Relaxed structures from a DFT study of the reaction MoCl5 → MoCl4* + Cl* (dissociative adsorption) on bare α-Al2O3(0001)

They can include metastable forms and reference structures, such as a clean host or a free molecule. Learned potentials proposed many of the starting structures, and made any amorphous part.

A slab (56 Al and 84 O atoms), relaxed in r2SCAN+rVV10 with the first 35 atoms held:
140
Lattice="12.5758 0 0 -6.2879 10.891 0 0 0 25" pbc="T T F"
Al 0.001 0 6
Al 8.085 1.556 6
Al 3.594 3.112 6
Al -0.897 4.668 6
Al 7.187 6.224 6
Al 2.696 7.78 6
Al -1.796 9.335 6
O 11.002 0.59 6.137
O 1.299 1.069 6.137
O 3.871 1.453 6.137
O 6.511 2.146 6.137
O 9.383 2.625 6.137
O -0.621 3.009 6.137
O 2.019 3.702 6.137
O 4.892 4.181 6.137
O 7.464 4.565 6.137
O -2.472 5.258 6.137
O 0.401 5.737 6.137
O 2.972 6.121 6.137
O 5.612 6.814 6.137
O -4.091 7.293 6.137
O -1.519 7.677 6.137
O 1.121 8.369 6.137
O 3.994 8.848 6.137
O 6.565 9.233 6.137
O -3.37 9.925 6.137
O -0.498 10.404 6.137
O 2.074 10.789 6.137
Al 5.391 1.038 7.002
Al 0.899 2.594 7.002
Al 8.984 4.149 7.002
Al 4.492 5.705 7.002
Al 0.001 7.261 7.002
Al -4.491 8.817 7.002
Al 3.594 10.373 7.002
Al 2.696 0.519 7.284
Al 10.78 2.075 7.284
Al 6.289 3.631 7.283
Al 1.797 5.187 7.284
Al -2.694 6.742 7.284
Al 5.391 8.298 7.284
Al 0.899 9.854 7.284
O 4.277 0.062 8.281
O 6.792 0.561 8.281
O 9.594 0.934 8.281
O -0.214 1.618 8.281
O 2.301 2.117 8.281
O 5.102 2.49 8.281
O 7.87 3.174 8.281
O 10.385 3.673 8.281
O 0.611 4.045 8.281
O 3.379 4.73 8.281
O 5.894 5.229 8.281
O 8.696 5.601 8.281
O -1.112 6.286 8.281
O 1.402 6.784 8.281
O 4.204 7.157 8.281
O 6.972 7.841 8.281
O -3.089 8.34 8.281
O -0.287 8.713 8.281
O 2.481 9.397 8.281
O 4.995 9.896 8.281
O -4.779 10.269 8.281
Al 0.001 0 9.176
Al 8.085 1.557 9.176
Al 3.594 3.112 9.176
Al -0.897 4.668 9.176
Al 7.187 6.224 9.176
Al 2.696 7.779 9.176
Al -1.795 9.335 9.176
Al 5.391 1.038 9.583
Al 0.899 2.593 9.583
Al 8.984 4.15 9.583
Al 4.492 5.705 9.583
Al 0.001 7.261 9.583
Al -4.49 8.817 9.583
Al 3.594 10.373 9.583
O 8.373 0.104 10.478
O 11.175 0.477 10.478
O 1.115 0.976 10.478
O 3.882 1.66 10.478
O 6.684 2.033 10.478
O 9.199 2.532 10.478
O -0.609 3.216 10.478
O 2.193 3.589 10.478
O 4.708 4.088 10.478
O 7.475 4.772 10.478
O -2.299 5.144 10.478
O 0.216 5.643 10.478
O 2.984 6.328 10.478
O 5.786 6.701 10.478
O 8.301 7.199 10.478
O -1.507 7.883 10.478
O 1.294 8.256 10.478
O 3.809 8.755 10.478
O 6.577 9.439 10.478
O -3.197 9.812 10.478
O -0.682 10.311 10.478
Al 2.696 0.519 11.475
Al 10.78 2.075 11.475
Al 6.289 3.631 11.475
Al 1.797 5.187 11.475
Al -2.694 6.742 11.475
Al 5.391 8.298 11.475
Al 0.899 9.854 11.475
Al 0.001 0 11.757
Al 8.085 1.556 11.757
Al 3.594 3.112 11.757
Al -0.897 4.668 11.757
Al 7.187 6.224 11.757
Al 2.696 7.78 11.757
Al -1.796 9.336 11.757
O 6.965 0.448 12.622
O 9.605 1.14 12.622
O -0.399 1.525 12.622
O 2.474 2.004 12.622
O 5.114 2.696 12.622
O 7.686 3.081 12.622
O -2.017 3.56 12.623
O 0.622 4.252 12.623
O 3.194 4.636 12.622
O 6.067 5.116 12.622
O 8.707 5.808 12.622
O -1.297 6.192 12.622
O 1.576 6.671 12.622
O 4.216 7.364 12.622
O 6.788 7.748 12.622
O -2.916 8.227 12.622
O -0.276 8.92 12.622
O 2.296 9.304 12.622
O 5.169 9.783 12.622
O -4.767 10.476 12.622
O -2.195 10.86 12.622
Al 5.391 1.038 12.762
Al 0.899 2.594 12.762
Al 8.984 4.149 12.762
Al 4.492 5.705 12.762
Al 0.001 7.261 12.76
Al -4.49 8.817 12.762
Al 3.594 10.373 12.76

A slab (56 Al, 5 Cl, 1 Mo and 84 O atoms, net moment 1 μB), relaxed in r2SCAN+rVV10 with the first 35 atoms held:
146
Lattice="12.5758 0 0 -6.2879 10.891 0 0 0 25" pbc="T T F"
Al 0.001 0 6
Al 8.085 1.556 6
Al 3.594 3.112 6
Al -0.897 4.668 6
Al 7.187 6.224 6
Al 2.696 7.78 6
Al -1.796 9.335 6
O 11.002 0.59 6.137
O 1.299 1.069 6.137
O 3.871 1.453 6.137
O 6.511 2.146 6.137
O 9.383 2.625 6.137
O -0.621 3.009 6.137
O 2.019 3.702 6.137
O 4.892 4.181 6.137
O 7.464 4.565 6.137
O -2.472 5.258 6.137
O 0.401 5.737 6.137
O 2.972 6.121 6.137
O 5.612 6.814 6.137
O -4.091 7.293 6.137
O -1.519 7.677 6.137
O 1.121 8.369 6.137
O 3.994 8.848 6.137
O 6.565 9.233 6.137
O -3.37 9.925 6.137
O -0.498 10.404 6.137
O 2.074 10.789 6.137
Al 5.391 1.038 7.002
Al 0.899 2.594 7.002
Al 8.984 4.149 7.002
Al 4.492 5.705 7.002
Al 0.001 7.261 7.002
Al -4.491 8.817 7.002
Al 3.594 10.373 7.002
Al 2.698 0.52 7.285
Al 10.779 2.071 7.273
Al 6.288 3.631 7.284
Al 1.803 5.19 7.285
Al -2.697 6.746 7.285
Al 5.389 8.297 7.282
Al 0.9 9.854 7.283
O 4.274 0.063 8.289
O 6.782 0.561 8.269
O 9.593 0.933 8.261
O -0.211 1.627 8.28
O 2.303 2.121 8.282
O 5.098 2.494 8.283
O 7.867 3.18 8.272
O 10.385 3.683 8.269
O 0.612 4.046 8.283
O 3.378 4.734 8.28
O 5.89 5.232 8.278
O 8.707 5.605 8.298
O -1.12 6.292 8.286
O 1.401 6.791 8.287
O 4.205 7.152 8.281
O 6.977 7.837 8.288
O -3.085 8.339 8.291
O -0.289 8.715 8.292
O 2.478 9.389 8.279
O 5 9.88 8.258
O -4.769 10.261 8.275
Al 8.081 1.552 9.144
Al -0.902 4.672 9.116
Al -6.275 10.871 9.149
Al 3.595 3.123 9.181
Al 7.178 6.221 9.179
Al 2.705 7.772 9.196
Al -1.799 9.341 9.192
Al 5.387 1.04 9.588
Al 0.918 2.588 9.602
Al 8.966 4.17 9.612
Al 4.492 5.719 9.588
Al 0.013 7.297 9.595
Al -4.484 8.809 9.597
Al 3.571 10.337 9.584
O 8.358 0.129 10.431
O 11.207 0.429 10.365
O 9.223 2.548 10.416
O 0.246 5.657 10.446
O 1.116 0.962 10.454
O 3.877 1.671 10.485
O 6.687 2.051 10.455
O -0.669 3.247 10.47
O 2.197 3.608 10.47
O 4.706 4.106 10.49
O 7.451 4.797 10.458
O 2.989 6.332 10.493
O 5.78 6.708 10.5
O 8.315 7.191 10.501
O -1.501 7.873 10.509
O 1.308 8.282 10.502
O 3.811 8.737 10.464
O 6.589 9.434 10.487
O -3.197 9.81 10.498
O -0.679 10.317 10.495
O -2.287 5.111 10.553
Al 10.787 1.939 11.206
Al 6.292 3.64 11.448
Al 2.682 0.541 11.488
Al 1.829 5.202 11.485
Al -2.71 6.721 11.531
Al 5.373 8.342 11.505
Al 0.943 9.89 11.505
Al -0.801 4.759 11.633
Al -0.005 0.022 11.748
Al 8.105 1.598 11.712
Al 3.571 3.114 11.771
Al 7.192 6.239 11.751
Al 2.709 7.853 11.802
Al -1.783 9.342 11.774
O 9.664 1.216 12.447
O -0.451 1.625 12.479
O 6.991 0.493 12.616
O 2.425 2.028 12.618
O 5.111 2.71 12.616
O 7.7 3.108 12.559
O 0.571 4.228 12.602
O 3.193 4.649 12.638
O -1.285 6.15 12.642
O 1.57 6.697 12.626
O 4.221 7.378 12.645
O 6.791 7.768 12.629
O -2.913 8.229 12.649
O 2.374 9.411 12.643
O 5.127 9.852 12.601
O -4.785 10.506 12.641
O -2.193 10.876 12.631
O 6.096 5.12 12.662
Al 4.505 5.716 12.745
O 8.697 5.775 12.659
O -0.258 8.93 12.652
Al 5.402 1.052 12.763
Al -0.007 7.268 12.835
Al -4.49 8.844 12.769
Al 0.863 2.587 13.029
Al 3.624 10.53 13.126
Al 8.553 4.269 13.443
O 10.263 3.533 13.77
Cl 10.064 0.582 15.248
Cl 0.441 2.378 15.316
Mo 10.744 3.141 15.425
Cl 8.297 4.076 15.635
Cl -1.016 5.213 15.91
Cl 10.356 2.683 17.623

A slab (56 Al, 5 Cl, 1 Mo and 84 O atoms, net moment 1 μB), relaxed in r2SCAN+rVV10 with the first 35 atoms held:
146
Lattice="12.5758 0 0 -6.2879 10.891 0 0 0 25" pbc="T T F"
Al 0.001 0 6
Al 8.085 1.556 6
Al 3.594 3.112 6
Al -0.897 4.668 6
Al 7.187 6.224 6
Al 2.696 7.78 6
Al -1.796 9.335 6
O 11.002 0.59 6.137
O 1.299 1.069 6.137
O 3.871 1.453 6.137
O 6.511 2.146 6.137
O 9.383 2.625 6.137
O -0.621 3.009 6.137
O 2.019 3.702 6.137
O 4.892 4.181 6.137
O 7.464 4.565 6.137
O -2.472 5.258 6.137
O 0.401 5.737 6.137
O 2.972 6.121 6.137
O 5.612 6.814 6.137
O -4.091 7.293 6.137
O -1.519 7.677 6.137
O 1.121 8.369 6.137
O 3.994 8.848 6.137
O 6.565 9.233 6.137
O -3.37 9.925 6.137
O -0.498 10.404 6.137
O 2.074 10.789 6.137
Al 5.391 1.038 7.002
Al 0.899 2.594 7.002
Al 8.984 4.149 7.002
Al 4.492 5.705 7.002
Al 0.001 7.261 7.002
Al -4.491 8.817 7.002
Al 3.594 10.373 7.002
Al 2.697 0.52 7.284
Al 10.781 2.075 7.283
Al 6.288 3.632 7.283
Al 1.8 5.187 7.28
Al -2.696 6.744 7.282
Al 5.39 8.297 7.284
Al 0.898 9.852 7.282
O 4.279 0.061 8.283
O 6.795 0.552 8.281
O 9.598 0.932 8.286
O -0.212 1.62 8.285
O 2.3 2.108 8.282
O 5.105 2.486 8.28
O 7.873 3.172 8.284
O 10.382 3.674 8.284
O 0.611 4.043 8.279
O 3.384 4.729 8.27
O 5.895 5.231 8.273
O 8.702 5.603 8.286
O -1.124 6.288 8.277
O 1.4 6.785 8.27
O 4.205 7.155 8.269
O 6.973 7.844 8.283
O -3.091 8.342 8.284
O -0.294 8.713 8.281
O 2.477 9.404 8.281
O 4.996 9.901 8.286
O -4.774 10.273 8.286
Al 0.01 0.001 9.17
Al 8.081 1.549 9.16
Al 3.597 3.114 9.169
Al -0.897 4.677 9.158
Al 7.185 6.224 9.176
Al 2.696 7.778 9.16
Al -1.801 9.336 9.181
Al 5.387 1.035 9.587
Al 0.916 2.599 9.601
Al 8.97 4.158 9.602
Al 4.499 5.703 9.579
Al -0.006 7.268 9.579
Al -4.491 8.815 9.593
Al 3.598 10.356 9.604
O 2.225 3.594 10.435
O 7.457 4.785 10.449
O 0.201 5.646 10.44
O 3.807 8.727 10.442
O 8.408 0.127 10.515
O 11.191 0.5 10.477
O 1.08 0.991 10.519
O 3.878 1.655 10.479
O 6.697 2.024 10.459
O 9.219 2.512 10.472
O -0.637 3.217 10.455
O 4.72 4.086 10.471
O -2.297 5.104 10.523
O 2.982 6.321 10.457
O 5.782 6.704 10.476
O 8.304 7.197 10.482
O -1.516 7.875 10.489
O 1.29 8.258 10.456
O 6.567 9.449 10.474
O -3.199 9.818 10.486
O -0.675 10.31 10.485
Al 10.791 2.084 11.306
Al 1.805 5.179 11.421
Al 2.684 0.533 11.495
Al 6.307 3.635 11.457
Al -2.703 6.725 11.498
Al 5.37 8.305 11.466
Al 0.908 9.847 11.476
Al 8.095 1.568 11.741
Al 3.599 3.107 11.747
Al -0.887 4.659 11.74
Al 2.693 7.771 11.728
Al 7.192 6.22 11.755
Al -1.802 9.333 11.765
Al 6.268 10.882 11.762
O 7.728 3.098 12.537
O 0.65 4.228 12.469
O 7.001 0.459 12.631
O 2.466 2.016 12.627
O 5.131 2.688 12.606
O 3.196 4.631 12.613
O 6.073 5.113 12.625
O 8.711 5.781 12.613
O -1.293 6.158 12.639
O 1.569 6.659 12.588
O 4.205 7.361 12.617
O 6.778 7.757 12.616
O -2.924 8.224 12.635
O -0.279 8.912 12.624
O 2.286 9.285 12.575
O 5.092 9.807 12.568
O -4.785 10.477 12.617
O -2.189 10.865 12.63
O 9.741 1.157 12.726
O -0.415 1.619 12.729
Al 5.411 1.032 12.779
O 10.567 3.46 12.775
Al 4.495 5.701 12.767
Al -0.001 7.25 12.768
Al -4.498 8.819 12.796
Al 0.987 2.692 13.109
Al 8.935 4.168 13.104
Al 3.539 10.276 13.121
Mo 10.863 1.906 14.424
Cl 12.354 0.199 15.098
Cl 0.229 3.303 15.109
Cl 9.284 0.047 15.173
Cl 9.075 3.578 15.197
Cl 10.796 2.015 16.859

A slab (56 Al, 5 Cl, 1 Mo and 84 O atoms, net moment 1 μB), relaxed in r2SCAN+rVV10 with the first 35 atoms held:
146
Lattice="12.5758 0 0 -6.2879 10.891 0 0 0 25" pbc="T T F"
Al 0.001 0 6
Al 8.085 1.556 6
Al 3.594 3.112 6
Al -0.897 4.668 6
Al 7.187 6.224 6
Al 2.696 7.78 6
Al -1.796 9.335 6
O 11.002 0.59 6.137
O 1.299 1.069 6.137
O 3.871 1.453 6.137
O 6.511 2.146 6.137
O 9.383 2.625 6.137
O -0.621 3.009 6.137
O 2.019 3.702 6.137
O 4.892 4.181 6.137
O 7.464 4.565 6.137
O -2.472 5.258 6.137
O 0.401 5.737 6.137
O 2.972 6.121 6.137
O 5.612 6.814 6.137
O -4.091 7.293 6.137
O -1.519 7.677 6.137
O 1.121 8.369 6.137
O 3.994 8.848 6.137
O 6.565 9.233 6.137
O -3.37 9.925 6.137
O -0.498 10.404 6.137
O 2.074 10.788 6.137
Al 5.39 1.038 7.002
Al 0.899 2.594 7.002
Al 8.984 4.149 7.002
Al 4.492 5.705 7.002
Al 0.001 7.261 7.002
Al -4.49 8.817 7.002
Al 3.594 10.373 7.002
Al 2.695 0.52 7.283
Al 10.784 2.076 7.273
Al 6.284 3.634 7.285
Al 1.799 5.186 7.282
Al -2.696 6.744 7.285
Al 5.39 8.297 7.284
Al 0.897 9.85 7.285
O 4.276 0.059 8.293
O 6.79 0.551 8.287
O 9.585 0.928 8.269
O -0.213 1.618 8.261
O 2.309 2.119 8.279
O 5.097 2.485 8.288
O 7.87 3.174 8.284
O 10.376 3.671 8.281
O 0.623 4.058 8.258
O 3.383 4.733 8.281
O 5.89 5.226 8.281
O 8.691 5.601 8.283
O -1.11 6.297 8.275
O 1.403 6.791 8.289
O 4.203 7.152 8.279
O 6.97 7.836 8.283
O -3.088 8.338 8.289
O -0.288 8.717 8.291
O 2.471 9.405 8.298
O 4.991 9.89 8.272
O -4.773 10.26 8.269
Al 8.084 1.55 9.116
Al -0.886 4.688 9.149
Al -6.281 10.89 9.144
Al 3.596 3.123 9.197
Al 7.178 6.219 9.181
Al 2.702 7.773 9.179
Al -1.799 9.33 9.193
Al 5.353 1.03 9.595
Al 0.942 2.592 9.584
Al 8.979 4.169 9.602
Al 4.48 5.698 9.588
Al 0.005 7.271 9.597
Al -4.491 8.813 9.588
Al 3.584 10.348 9.613
O 11.149 0.489 10.417
O 1.1 0.95 10.432
O 6.656 2.052 10.446
O -0.584 3.267 10.366
O 3.853 1.659 10.503
O 9.202 2.464 10.47
O 2.207 3.599 10.464
O 4.7 4.09 10.494
O 7.456 4.766 10.471
O -2.288 5.153 10.454
O 0.214 5.657 10.488
O 2.98 6.319 10.501
O 5.77 6.69 10.491
O 8.294 7.19 10.486
O -1.506 7.884 10.499
O 1.294 8.273 10.501
O 3.799 8.722 10.458
O 6.559 9.433 10.456
O -3.204 9.812 10.495
O -0.676 10.322 10.509
O 8.396 0.131 10.553
Al 10.894 2.149 11.207
Al 5.38 8.297 11.447
Al 2.642 0.539 11.505
Al 6.26 3.651 11.485
Al 1.768 5.15 11.505
Al -2.706 6.72 11.488
Al 0.925 9.851 11.532
Al 7.958 1.594 11.633
Al -0.913 4.652 11.748
Al 6.242 10.887 11.712
Al 3.524 3.087 11.803
Al 7.197 6.203 11.772
Al 2.679 7.776 11.751
Al -1.807 9.343 11.774
O -0.494 1.537 12.448
O 10.497 3.464 12.48
O 6.996 0.48 12.643
O 2.342 2.017 12.644
O 5.094 2.679 12.627
O 7.732 3.048 12.603
O 0.583 4.181 12.602
O 3.179 4.634 12.645
O 6.056 5.108 12.639
O 8.71 5.753 12.619
O -1.315 6.161 12.641
O 1.556 6.665 12.63
O 6.777 7.739 12.617
O -2.931 8.221 12.631
O -0.279 8.921 12.65
O 5.137 9.782 12.559
O -4.819 10.475 12.617
Al 4.476 5.711 12.744
O 4.197 7.387 12.663
O 2.329 9.311 12.659
O -2.213 10.87 12.652
Al 5.388 1.028 12.837
Al -0.023 7.248 12.77
Al -4.509 8.819 12.764
Al 9.007 4.121 13.03
Al 0.748 2.541 13.126
Al 3.706 9.938 13.443
O 9.777 0.897 13.772
Cl -0.147 2.2 15.249
Cl 9.4 3.861 15.316
Mo 9.874 1.512 15.425
Cl 4 9.816 15.636
Cl 7.672 1.183 15.908
Cl 10.461 1.404 17.624

A slab (56 Al, 5 Cl, 1 Mo and 84 O atoms, net moment 1 μB), relaxed in r2SCAN+rVV10 with the first 35 atoms held:
146
Lattice="12.5758 0 0 -6.2879 10.891 0 0 0 25" pbc="T T F"
Al 0.001 0 6
Al 8.085 1.556 6
Al 3.594 3.112 6
Al -0.897 4.668 6
Al 7.187 6.224 6
Al 2.696 7.78 6
Al -1.796 9.335 6
O 11.002 0.59 6.137
O 1.299 1.069 6.137
O 3.871 1.453 6.137
O 6.511 2.146 6.137
O 9.383 2.625 6.137
O -0.621 3.009 6.137
O 2.019 3.702 6.137
O 4.892 4.181 6.137
O 7.464 4.565 6.137
O -2.472 5.258 6.137
O 0.401 5.737 6.137
O 2.972 6.121 6.137
O 5.612 6.814 6.137
O -4.091 7.293 6.137
O -1.519 7.677 6.137
O 1.121 8.369 6.137
O 3.994 8.848 6.137
O 6.565 9.233 6.137
O -3.37 9.925 6.137
O -0.498 10.404 6.137
O 2.074 10.789 6.137
Al 5.391 1.038 7.002
Al 0.899 2.594 7.002
Al 8.984 4.149 7.002
Al 4.492 5.705 7.002
Al 0.001 7.261 7.002
Al -4.491 8.817 7.002
Al 3.594 10.373 7.002
Al 2.698 0.519 7.286
Al 10.779 2.074 7.281
Al 6.288 3.629 7.286
Al 1.799 5.183 7.279
Al -2.695 6.745 7.281
Al 5.392 8.3 7.279
Al 0.897 9.855 7.283
O 4.279 0.062 8.289
O 6.791 0.555 8.286
O 9.594 0.931 8.288
O -0.212 1.618 8.281
O 2.301 2.108 8.286
O 5.105 2.484 8.286
O 7.866 3.176 8.282
O 10.38 3.677 8.277
O 0.615 4.044 8.274
O 3.384 4.726 8.275
O 5.893 5.23 8.277
O 8.698 5.604 8.285
O -1.121 6.291 8.275
O 1.402 6.783 8.271
O 4.206 7.149 8.263
O 6.972 7.843 8.281
O -3.087 8.345 8.286
O -0.291 8.713 8.283
O 2.475 9.404 8.275
O 4.996 9.895 8.281
O -4.772 10.272 8.282
Al -0.896 4.677 9.15
Al 2.702 7.779 9.123
Al 0.01 0.002 9.167
Al 8.075 1.55 9.171
Al 3.599 3.106 9.181
Al 7.185 6.225 9.17
Al -1.792 9.342 9.191
Al 5.388 1.03 9.605
Al 0.921 2.591 9.603
Al 8.965 4.167 9.6
Al 4.493 5.683 9.577
Al -0.01 7.27 9.585
Al -4.474 8.82 9.584
Al 3.582 10.356 9.621
O 9.199 2.52 10.444
O -0.633 3.22 10.43
O 2.221 3.592 10.445
O 0.205 5.64 10.44
O 1.292 8.27 10.449
O 3.809 8.707 10.419
O 8.396 0.123 10.518
O 11.193 0.476 10.461
O 1.073 0.982 10.518
O 3.87 1.655 10.496
O 6.693 2.03 10.485
O 4.716 4.08 10.481
O 7.45 4.788 10.461
O -2.296 5.122 10.502
O 2.985 6.312 10.466
O 5.765 6.701 10.474
O 8.296 7.198 10.474
O -1.515 7.881 10.489
O 6.577 9.449 10.455
O -3.204 9.821 10.494
O -0.672 10.311 10.505
Al 10.78 2.08 11.224
Al 1.787 5.153 11.435
Al 5.409 8.317 11.359
Al 2.662 0.536 11.512
Al 6.303 3.63 11.481
Al -2.7 6.735 11.491
Al 2.626 7.752 11.64
Al 0.966 9.859 11.556
Al -0.892 4.665 11.73
Al 7.192 6.214 11.75
Al 8.1 1.553 11.769
Al 3.585 3.104 11.768
Al -1.788 9.344 11.771
Al 6.226 10.871 11.784
O 0.629 4.207 12.495
O 9.733 1.213 12.623
O 2.431 2.027 12.647
O 5.123 2.691 12.626
O 7.742 3.108 12.589
O 3.195 4.646 12.621
O 6.052 5.134 12.632
O 8.704 5.803 12.615
O -1.294 6.167 12.635
O 1.557 6.643 12.572
O 4.167 7.413 12.649
O 6.767 7.749 12.59
O -2.927 8.233 12.629
O -0.265 8.908 12.641
O 2.357 9.233 12.63
O 5.12 9.734 12.586
O -4.814 10.479 12.638
O -2.201 10.869 12.643
O 6.993 0.457 12.651
O -0.441 1.588 12.696
O 10.542 3.505 12.676
Al 5.404 1.031 12.796
Al 4.478 5.722 12.81
Al -0.001 7.247 12.821
Al -4.508 8.818 12.784
Al 8.949 4.204 13.126
Al 0.938 2.671 13.169
Al 3.831 9.068 13.534
Mo 10.644 1.866 14.123
Cl 0.095 3.173 15.172
Cl 11.817 0.244 15.28
Cl 8.888 0.841 15.261
Cl 9.502 3.836 15.259
Cl 3.737 8.358 15.532

A slab (56 Al, 5 Cl, 1 Mo and 84 O atoms, net moment 1 μB), relaxed in r2SCAN+rVV10 with the first 35 atoms held:
146
Lattice="12.5758 0 0 -6.2879 10.891 0 0 0 25" pbc="T T F"
Al 0.001 0 6
Al 8.085 1.556 6
Al 3.594 3.112 6
Al -0.897 4.668 6
Al 7.187 6.224 6
Al 2.696 7.78 6
Al -1.796 9.335 6
O 11.002 0.59 6.137
O 1.299 1.069 6.137
O 3.871 1.453 6.137
O 6.511 2.146 6.137
O 9.383 2.625 6.137
O -0.621 3.009 6.137
O 2.019 3.702 6.137
O 4.892 4.181 6.137
O 7.464 4.565 6.137
O -2.472 5.258 6.137
O 0.401 5.737 6.137
O 2.972 6.121 6.137
O 5.612 6.814 6.137
O -4.091 7.293 6.137
O -1.519 7.677 6.137
O 1.121 8.369 6.137
O 3.994 8.848 6.137
O 6.565 9.233 6.137
O -3.37 9.925 6.137
O -0.498 10.404 6.137
O 2.074 10.789 6.137
Al 5.391 1.038 7.002
Al 0.899 2.594 7.002
Al 8.984 4.149 7.002
Al 4.492 5.705 7.002
Al 0.001 7.261 7.002
Al -4.491 8.817 7.002
Al 3.594 10.373 7.002
Al 2.698 0.519 7.284
Al 10.78 2.072 7.28
Al 6.288 3.631 7.287
Al 1.801 5.187 7.278
Al -2.697 6.746 7.281
Al 5.389 8.298 7.284
Al 0.898 9.852 7.283
O 4.277 0.065 8.287
O 6.79 0.556 8.288
O 9.596 0.934 8.288
O -0.211 1.619 8.284
O 2.304 2.111 8.286
O 5.109 2.486 8.289
O 7.875 3.168 8.296
O 10.379 3.67 8.285
O 0.616 4.045 8.269
O 3.386 4.726 8.271
O 5.897 5.227 8.275
O 8.699 5.6 8.286
O -1.125 6.29 8.273
O 1.397 6.783 8.265
O 4.205 7.15 8.264
O 6.971 7.846 8.278
O -3.092 8.346 8.282
O -0.297 8.715 8.279
O 2.474 9.404 8.277
O 4.996 9.901 8.281
O -4.774 10.274 8.284
Al -0.892 4.68 9.137
Al 8.078 1.54 9.176
Al 3.602 3.117 9.179
Al 7.183 6.226 9.17
Al 2.695 7.773 9.154
Al -1.802 9.341 9.182
Al -6.278 10.888 9.168
Al 5.388 1.041 9.599
Al 0.933 2.597 9.593
Al 8.967 4.156 9.603
Al 4.494 5.7 9.584
Al -0.007 7.272 9.579
Al -4.493 8.821 9.589
Al 3.585 10.347 9.612
O -0.619 3.235 10.422
O 2.222 3.597 10.445
O 0.201 5.644 10.436
O 1.286 8.258 10.442
O 3.809 8.715 10.42
O 8.395 0.137 10.507
O 11.182 0.492 10.467
O 1.074 0.989 10.516
O 3.875 1.659 10.492
O 6.702 2.032 10.496
O 9.218 2.496 10.497
O 4.72 4.085 10.483
O 7.462 4.773 10.468
O -2.298 5.112 10.507
O 2.972 6.314 10.451
O 5.785 6.701 10.467
O 8.299 7.199 10.466
O -1.522 7.882 10.48
O 6.569 9.453 10.472
O -3.21 9.825 10.493
O -0.68 10.315 10.491
Al 10.831 2.09 11.218
Al 1.799 5.175 11.437
Al 2.668 0.54 11.506
Al 6.312 3.63 11.487
Al -2.708 6.745 11.477
Al 5.363 8.31 11.453
Al 0.916 9.848 11.478
Al -0.883 4.68 11.704
Al 7.174 6.231 11.74
Al 2.68 7.772 11.711
Al 8.11 1.538 11.784
Al 3.593 3.11 11.761
Al -1.803 9.343 11.766
Al 6.246 10.882 11.771
O 0.617 4.223 12.498
O 2.299 9.303 12.519
O 6.986 0.452 12.649
O 2.444 2.026 12.635
O 5.129 2.692 12.626
O 7.767 3.085 12.632
O 10.502 3.419 12.644
O 3.191 4.636 12.625
O 6.073 5.116 12.635
O 8.697 5.825 12.592
O -1.303 6.159 12.628
O 1.557 6.658 12.58
O 4.199 7.358 12.589
O 6.773 7.76 12.604
O -2.932 8.236 12.626
O -0.284 8.908 12.622
O 5.101 9.789 12.564
O -4.81 10.494 12.649
O -2.202 10.871 12.637
O -0.444 1.626 12.682
Al 5.401 1.032 12.794
Al 4.49 5.707 12.795
Al -0.007 7.249 12.803
Al -4.51 8.829 12.781
O 9.695 0.986 12.892
Al 0.957 2.683 13.14
Al 8.941 4.241 13.105
Al 3.589 10.013 13.381
Mo 10.668 2.05 14.226
Cl 11.795 0.323 15.205
Cl 0.253 3.155 15.21
Cl 9.779 4.234 15.191
Cl 3.334 9.096 15.335
Cl 8.889 1.427 15.554
